Relaxed surfaces of RbSr3FeCu11O16 (Cm)

Miller indices refer to the conventional cell with roughly a = 13.2 Å, b = 5.5 Å, c = 15.2 Å, beta = 124.5°. A slab's termination, or an adsorbate's site, needn't be the most stable one. Unless it was free, the lattice is the bulk crystal's, which may come from another functional.

A (10-2) slab (33 Cu, 3 Fe, 48 O, 3 Rb and 9 Sr atoms, net moment 17.6 μB), relaxed in r2SCAN with the first 36 atoms held:
96
Lattice="5.4595 0 0 0 21.7066 0 0 0 27.538" pbc="T T F"
Sr 2.73 5.528 11.711
Sr 0 0.059 11.897
Rb 0 10.961 11.858
Sr 2.73 16.312 12.067
O 1.334 4.151 13.391
O 4.126 4.151 13.391
Cu 0 5.507 13.44
O 1.265 6.99 13.406
O 4.194 6.99 13.406
Cu 0 2.789 13.494
Cu 2.73 2.847 13.543
O 1.387 1.47 13.643
O 4.073 1.47 13.643
Cu 2.73 0.088 13.666
Cu 2.73 8.177 13.747
O 1.376 20.421 13.697
O 4.084 20.421 13.697
Fe 0 8.273 13.756
O 1.354 17.708 13.849
O 4.105 17.708 13.849
Cu 0 19.075 13.764
Cu 2.73 19.056 13.788
O 1.334 14.949 13.889
O 4.125 14.949 13.889
Cu 0 16.337 13.876
Cu 0 13.577 14.001
Cu 2.73 13.641 14.037
O 1.351 9.474 14.081
O 4.108 9.474 14.081
Cu 2.73 10.903 14.075
O 1.403 12.28 14.146
O 4.056 12.28 14.146
Sr 0 0.131 15.471
Rb 2.73 5.564 15.618
Sr 2.73 16.369 15.658
Sr 0 10.915 15.827
Sr 0 10.933 8.2
O 1.405 9.519 9.445
O 4.054 9.519 9.445
O 1.455 12.418 9.448
O 4.005 12.418 9.448
Cu 2.73 10.912 9.577
Cu 2.73 8.086 9.672
Cu 0 8.235 9.846
Cu 0 5.492 9.943
Cu 0 13.616 9.923
Fe 2.73 13.749 9.863
Cu 2.73 0.04 10.13
Cu 0 2.674 10.132
Cu 2.73 2.844 10.135
O 1.255 4.03 10.098
O 4.204 4.03 10.098
O 1.306 6.908 10.082
O 4.153 6.908 10.082
O 1.427 1.484 10.285
O 4.033 1.484 10.285
O 1.379 14.869 10.305
O 4.081 14.869 10.305
Cu 0 16.341 10.271
Cu 0 19.106 10.339
O 1.456 20.32 10.331
O 4.003 20.32 10.331
Cu 2.73 18.955 10.357
O 1.303 17.735 10.482
O 4.157 17.735 10.482
Cu 0 19.132 17.112
Cu 2.73 0.072 17.218
O 1.302 17.796 17.205
O 4.157 17.796 17.205
O 1.393 20.439 17.194
O 4.066 20.439 17.194
O 1.436 1.536 17.319
O 4.024 1.536 17.319
O 1.308 14.992 17.283
O 4.151 14.992 17.283
Cu 2.73 19.038 17.259
Cu 0 13.681 17.448
Cu 0 16.406 17.376
Cu 2.73 13.791 17.591
Cu 0 2.733 17.725
Cu 2.73 10.992 17.698
Fe 2.73 2.781 17.751
O 1.343 9.636 17.796
O 4.116 9.636 17.796
O 1.378 12.357 17.772
O 4.082 12.357 17.772
Cu 2.73 8.24 17.87
Cu 0 8.25 17.872
Cu 0 5.459 17.994
O 1.334 6.905 18.029
O 4.126 6.905 18.029
O 1.392 3.984 18.199
O 4.067 3.984 18.199
Sr 0 11.074 19.21
Rb 0 21.53 19.263
Sr 2.73 5.578 19.382

A (10-2) slab (33 Cu, 3 Fe, 48 O, 3 Rb and 9 Sr atoms, net moment 18.2 μB), relaxed in r2SCAN with the first 36 atoms held:
96
Lattice="5.4595 0 0 0 21.7066 0 0 0 27.538" pbc="T T F"
Sr 2.73 5.528 11.711
Sr 0 0.059 11.897
Rb 0 10.961 11.858
Sr 2.73 16.312 12.067
O 1.334 4.151 13.391
O 4.126 4.151 13.391
Cu 0 5.507 13.44
O 1.265 6.99 13.406
O 4.194 6.99 13.406
Cu 0 2.789 13.494
Cu 2.73 2.847 13.543
O 1.387 1.47 13.643
O 4.073 1.47 13.643
Cu 2.73 0.088 13.666
Cu 2.73 8.177 13.747
O 1.376 20.421 13.697
O 4.084 20.421 13.697
Fe 0 8.273 13.756
O 1.354 17.708 13.849
O 4.105 17.708 13.849
Cu 0 19.075 13.764
Cu 2.73 19.056 13.788
O 1.334 14.949 13.889
O 4.125 14.949 13.889
Cu 0 16.337 13.876
Cu 0 13.577 14.001
Cu 2.73 13.641 14.037
O 1.351 9.474 14.081
O 4.108 9.474 14.081
Cu 2.73 10.903 14.075
O 1.403 12.28 14.146
O 4.056 12.28 14.146
Sr 0 0.131 15.471
Rb 2.73 5.564 15.618
Sr 2.73 16.369 15.658
Sr 0 10.915 15.827
Sr 0 10.933 8.208
O 1.405 9.512 9.447
O 4.055 9.512 9.447
O 1.455 12.421 9.452
O 4.005 12.421 9.452
Cu 2.73 10.909 9.58
Cu 2.73 8.083 9.673
Cu 0 8.23 9.847
Cu 0 5.489 9.942
Cu 0 13.618 9.926
Fe 2.73 13.75 9.865
Cu 2.73 0.037 10.128
Cu 0 2.672 10.13
Cu 2.73 2.842 10.133
O 1.256 4.026 10.098
O 4.203 4.026 10.098
O 1.307 6.902 10.081
O 4.153 6.902 10.081
O 1.429 1.484 10.282
O 4.031 1.484 10.282
O 1.379 14.873 10.31
O 4.081 14.873 10.31
Cu 0 16.34 10.271
Cu 0 19.106 10.337
O 1.454 20.32 10.333
O 4.005 20.32 10.333
Cu 2.73 18.955 10.356
O 1.3 17.736 10.478
O 4.16 17.736 10.478
Cu 0 19.134 17.113
Cu 2.73 0.075 17.207
O 1.304 17.798 17.203
O 4.156 17.798 17.203
O 1.395 20.437 17.194
O 4.064 20.437 17.194
O 1.431 1.528 17.295
O 4.028 1.528 17.295
O 1.311 15.002 17.281
O 4.149 15.002 17.281
Cu 2.73 19.038 17.26
Cu 0 13.693 17.441
Cu 0 16.412 17.378
Cu 2.73 13.799 17.586
Cu 0 2.743 17.667
Fe 2.73 2.784 17.704
Cu 2.73 11.008 17.699
O 1.353 9.635 17.813
O 4.107 9.635 17.813
O 1.373 12.371 17.763
O 4.087 12.371 17.763
Cu 0 8.256 17.906
Cu 2.73 8.258 17.894
Cu 0 5.476 17.974
O 1.391 4.011 18.112
O 4.068 4.011 18.112
O 1.347 6.929 18.078
O 4.113 6.929 18.078
Sr 0 11.092 19.204
Rb 0 21.554 19.248
Sr 2.73 5.54 19.367

A (010) slab (44 Cu, 4 Fe, 64 O, 4 Rb and 12 Sr atoms, net moment 24 μB), relaxed in r2SCAN with the first 48 atoms held:
128
Lattice="13.1558 0 0 4.6538 12.4095 0 0 0 26.8799" pbc="T T F"
Cu 3.309 0.036 12.075
Cu 11.902 1.815 12.075
Sr 4.318 3.222 12.075
Cu 7.565 3.251 12.075
Cu 14.162 3.324 12.075
Cu 9.899 4.727 12.075
Sr 2.334 6.195 12.075
Cu 5.609 6.201 12.075
Cu 12.216 6.192 12.075
Cu 7.919 7.675 12.075
Cu 3.645 9.084 12.075
Cu 10.255 9.151 12.075
Sr 13.483 9.173 12.075
Cu 5.914 10.619 12.075
Rb 11.176 12.404 12.075
Fe 14.467 12.383 12.075
O 10.666 0.994 13.34
O 12.986 2.63 13.409
O 8.752 3.956 13.418
O 11.044 5.487 13.429
O 6.779 6.913 13.429
O 9.066 8.458 13.41
O 4.825 9.773 13.402
O 13.667 11.431 13.426
O 4.089 0.994 13.54
O 6.409 2.63 13.471
O 2.175 3.956 13.462
O 4.466 5.487 13.451
O 13.357 6.913 13.451
O 15.644 8.458 13.47
O 11.402 9.773 13.478
O 7.09 11.431 13.454
Cu 9.887 0.036 14.805
Cu 5.324 1.815 14.805
Sr 10.896 3.222 14.805
Cu 7.585 3.324 14.805
Cu 14.143 3.251 14.805
Cu 3.321 4.727 14.805
Cu 5.638 6.192 14.805
Sr 8.912 6.195 14.805
Cu 12.187 6.201 14.805
Cu 14.497 7.675 14.805
Cu 10.223 9.084 14.805
Cu 3.678 9.151 14.805
Sr 6.906 9.173 14.805
Cu 12.492 10.619 14.805
Fe 7.889 12.383 14.805
Rb 17.754 12.404 14.805
Sr 8.838 5.655 7.458
O 6.768 6.595 7.876
O 9.14 3.455 8.2
O 7.232 11.182 8.222
O 9.605 7.667 8.286
O 12.746 5.073 8.502
O 9.573 12.345 8.483
O 7.318 1.392 8.555
O 12.119 8.608 8.582
Sr 7.497 8.753 8.802
Cu 12.495 6.815 8.969
Cu 5.939 5.939 9.28
Cu 7.957 2.924 9.43
Cu 12.791 10.115 9.45
Fe 8.08 12.085 9.357
Rb 17.64 12.186 9.405
Cu 8.335 0.234 9.504
Cu 5.709 1.237 9.516
Cu 14.157 4.565 9.469
Cu 3.362 5.129 9.499
Cu 14.9 7.038 9.458
Cu 10.517 8.558 9.513
Sr 11.12 3.455 9.554
Cu 4.767 7.919 10.314
O 16.065 8.08 10.511
O 4.104 1.022 10.568
O 6.539 2.539 10.621
O 4.873 5.207 10.613
O 13.68 11.367 10.645
O 2.216 4.064 10.725
O 6.563 7.255 10.69
O 9.082 8.604 10.749
O 11.377 9.663 10.738
O 13.037 2.523 10.79
O 8.669 4.014 10.763
O 13.353 6.999 10.779
O 4.874 9.773 10.782
O 7.002 11.532 10.776
O 10.69 0.999 10.876
O 11.035 5.482 10.855
O 4.112 0.999 16.004
O 4.458 5.482 16.025
O 6.459 2.523 16.089
O 2.091 4.014 16.117
O 6.775 6.999 16.101
O 15.66 8.604 16.131
O 4.799 9.663 16.142
O 11.452 9.773 16.098
O 13.58 11.532 16.104
O 8.793 4.064 16.155
O 13.141 7.255 16.19
O 7.102 11.367 16.235
O 10.682 1.022 16.312
O 13.117 2.539 16.259
O 11.451 5.207 16.266
O 9.487 8.08 16.369
Cu 11.345 7.919 16.566
Sr 4.542 3.455 17.326
Cu 1.757 0.234 17.376
Cu 12.287 1.237 17.364
Cu 1.379 2.924 17.45
Cu 7.579 4.565 17.411
Cu 9.94 5.129 17.381
Cu 8.322 7.038 17.422
Cu 3.939 8.558 17.367
Cu 6.213 10.115 17.43
Fe 14.658 12.085 17.523
Rb 11.063 12.186 17.475
Cu 12.516 5.939 17.6
Cu 5.917 6.815 17.911
Sr 14.074 8.753 18.078
O 0.74 1.392 18.325
O 5.541 8.608 18.298
O 6.168 5.073 18.378
O 16.151 12.345 18.397
O 3.027 7.667 18.594
O 2.563 3.455 18.68
O 13.81 11.182 18.658
O 13.346 6.595 19.004
Sr 2.26 5.655 19.422

A (10-2) slab (33 Cu, 3 Fe, 48 O, 3 Rb and 9 Sr atoms, net moment 17.7 μB), relaxed in r2SCAN with the first 36 atoms held:
96
Lattice="5.4595 0 0 0 21.7066 0 0 0 27.3681" pbc="T T F"
Sr 2.73 5.528 11.711
Sr 0 0.059 11.897
Rb 0 10.961 11.858
Sr 2.73 16.312 12.067
O 1.334 4.151 13.391
O 4.126 4.151 13.391
Cu 0 5.507 13.44
O 1.265 6.99 13.406
O 4.194 6.99 13.406
Cu 0 2.789 13.494
Cu 2.73 2.847 13.543
O 1.387 1.47 13.643
O 4.073 1.47 13.643
Cu 2.73 0.088 13.666
Cu 2.73 8.177 13.747
O 1.376 20.421 13.697
O 4.084 20.421 13.697
Fe 0 8.273 13.756
O 1.354 17.708 13.849
O 4.105 17.708 13.849
Cu 0 19.075 13.764
Cu 2.73 19.056 13.788
O 1.334 14.949 13.889
O 4.125 14.949 13.889
Cu 0 16.337 13.876
Cu 0 13.577 14.001
Cu 2.73 13.641 14.037
O 1.351 9.474 14.081
O 4.108 9.474 14.081
Cu 2.73 10.903 14.075
O 1.403 12.28 14.146
O 4.056 12.28 14.146
Sr 0 0.131 15.471
Rb 2.73 5.564 15.618
Sr 2.73 16.369 15.658
Sr 0 10.915 15.827
Sr 0 10.939 8.203
Sr 0 0.003 8.548
O 1.402 9.512 9.407
O 4.057 9.512 9.407
O 1.465 12.435 9.414
O 3.995 12.435 9.414
Cu 2.73 10.905 9.535
Cu 2.73 8.087 9.655
Cu 0 8.239 9.818
Fe 2.73 13.756 9.845
O 1.375 1.391 9.91
O 4.084 1.391 9.91
Cu 2.73 2.846 9.935
Cu 0 13.614 9.909
O 1.384 20.329 9.95
O 4.075 20.329 9.95
Cu 2.73 0.02 10.031
Cu 0 5.499 9.951
Cu 0 2.761 10.094
O 1.313 4.091 10.096
O 4.147 4.091 10.096
O 1.302 6.914 10.065
O 4.158 6.914 10.065
Cu 2.73 18.91 10.129
O 1.378 14.876 10.307
O 4.081 14.876 10.307
Cu 0 16.302 10.264
Cu 0 19.014 10.276
O 1.316 17.683 10.438
O 4.144 17.683 10.438
Cu 0 19.148 17.132
Cu 2.73 0.104 17.202
O 1.297 17.804 17.193
O 4.163 17.804 17.193
O 1.401 20.441 17.188
O 4.059 20.441 17.188
O 1.462 1.56 17.269
O 3.998 1.56 17.269
O 1.313 14.977 17.27
O 4.147 14.977 17.27
Cu 2.73 19.042 17.256
Cu 0 2.772 17.442
Cu 0 13.662 17.448
Cu 0 16.392 17.372
Fe 2.73 2.914 17.53
Cu 2.73 13.762 17.578
O 1.346 4.071 17.693
O 4.113 4.071 17.693
O 1.284 6.917 17.655
O 4.175 6.917 17.655
Cu 0 8.243 17.695
Cu 2.73 10.951 17.705
Cu 0 5.508 17.76
Cu 2.73 8.111 17.806
O 1.386 9.571 17.839
O 4.074 9.571 17.839
O 1.375 12.331 17.763
O 4.085 12.331 17.763
Rb 0 0.003 19.237
Sr 0 11 19.19

A (20-3) slab (33 Cu, 3 Fe, 48 O, 3 Rb and 9 Sr atoms, net moment 17.2 μB), relaxed in r2SCAN with the first 38 atoms held:
96
Lattice="5.4595 0 0 2.7298 16.7376 0 0 0 30.2118" pbc="T T F"
O 4.084 11.477 12.174
O 6.835 11.477 12.174
Cu 2.73 10.147 12.508
O 4.064 8.797 12.833
O 6.855 8.797 12.833
Sr 2.73 15.865 12.827
Cu 2.73 7.485 13.25
Cu 5.46 7.556 13.271
O 1.327 6.254 13.683
O 4.133 6.254 13.683
Cu 5.46 4.896 13.923
O 1.465 0.933 14.151
O 3.995 0.933 14.151
Cu 5.46 2.167 14.216
Fe 2.73 2.262 14.203
O 1.378 3.505 14.25
O 4.081 3.505 14.25
Sr 5.46 10.578 14.237
Cu 5.46 16.233 14.516
O 4.126 14.902 14.774
O 6.793 14.902 14.774
Cu 5.46 13.597 15.18
Cu 2.73 13.665 15.215
Sr 2.73 5.302 15.628
O 4.073 12.345 15.621
O 6.846 12.345 15.621
Cu 2.73 11.004 15.954
O 4.084 9.672 16.293
O 6.835 9.672 16.293
Rb 5.46 0.041 16.626
Cu 2.73 8.363 16.689
Cu 5.46 8.376 16.661
O 1.354 7.063 17.051
O 4.105 7.063 17.051
Cu 5.46 5.733 17.385
O 1.334 4.383 17.71
O 4.125 4.383 17.71
Sr 5.46 11.451 17.704
Sr 2.73 3.646 8.142
O 4.048 13.141 8.303
O 6.871 13.141 8.303
Cu 2.73 11.944 8.533
Cu 5.46 11.945 8.493
O 4.019 10.683 8.833
O 6.9 10.683 8.833
O 1.271 5.335 9
O 4.189 5.335 9
Cu 2.73 9.261 8.98
Cu 2.73 6.598 9.24
Fe 5.46 6.715 9.153
O 1.342 7.902 9.381
O 4.118 7.902 9.381
Sr 2.73 14.788 9.429
Cu 5.46 3.899 9.472
O 1.34 2.507 9.677
O 4.12 2.507 9.677
Cu 5.46 1.219 10.18
Cu 2.73 1.275 10.212
O 4.113 16.712 10.627
O 6.806 16.712 10.627
Sr 5.46 9.695 10.694
Cu 5.46 15.401 11.096
O 4.101 14.109 11.52
O 6.818 14.109 11.52
Rb 2.73 4.508 11.762
Cu 5.46 12.774 11.838
Cu 2.73 12.792 11.858
Cu 2.73 3.137 18.114
Cu 5.46 3.075 18.065
O 1.394 1.82 18.477
O 4.065 1.82 18.477
Cu 2.73 0.473 18.841
Sr 2.73 6.167 19.192
O 4.002 13.266 19.193
O 6.917 13.266 19.193
Cu 5.46 14.507 19.281
Fe 2.73 14.6 19.279
Cu 2.73 11.799 19.425
O 4.077 15.845 19.38
O 6.842 15.845 19.38
O 4.066 10.475 19.685
O 6.853 10.475 19.685
Cu 5.46 9.178 19.921
Cu 2.73 9.124 20.08
O 1.302 7.89 20.313
O 4.157 7.89 20.313
Sr 5.46 1.041 20.387
Cu 5.46 6.566 20.813
O 1.28 5.135 21.075
O 4.18 5.135 21.075
Cu 2.73 3.967 21.424
Rb 5.46 12.02 21.488
Cu 5.46 3.879 21.555
O 1.328 2.598 21.817
O 4.132 2.598 21.817
Cu 2.73 1.905 22.756
